Relaxed crystal structures

Li8Sb2Te (Immm), relaxed in r2SCAN:
{"group": "Immm", "cell": {"a": 4.646, "b": 6.481, "c": 14.038}, "sites": [["Li", "4g", 0, 0.2785, 0], ["Li", "4i", 0, 0, 0.1846], ["Li", "8l", 0, 0.236, 0.3435], ["Sb", "4j", 0.5, 0, 0.324], ["Te", "2b", 0, 0.5, 0.5]]}

Li8Sb2Te (I4/mmm), relaxed in r2SCAN:
{"group": "I4/mmm", "cell": {"a": 4.599, "c": 19.869}, "sites": [["Te", "2a", 0, 0, 0], ["Sb", "4e", 0, 0, 0.3327], ["Li", "4e", 0, 0, 0.1744], ["Li", "8g", 0, 0.5, 0.0805], ["Li", "4d", 0, 0.5, 0.25]]}

Li4InF7 (P-1), relaxed in r2SCAN:
{"group": "P-1", "cell": {"a": 5.708, "b": 4.895, "c": 5.26, "alpha": 102.18, "beta": 88.1, "gamma": 99.89}, "sites": [["In", "1a", 0, 0, 0], ["F", "1h", 0.5, 0.5, 0.5], ["F", "2i", 0.3112, 0.9328, 0.1412], ["F", "2i", 0.2404, 0.3519, 0.9115], ["F", "2i", 0.9327, 0.2464, 0.355], ["Li", "2i", 0.5104, 0.2882, 0.1244], ["Li", "2i", 0.8099, 0.5971, 0.429]]}
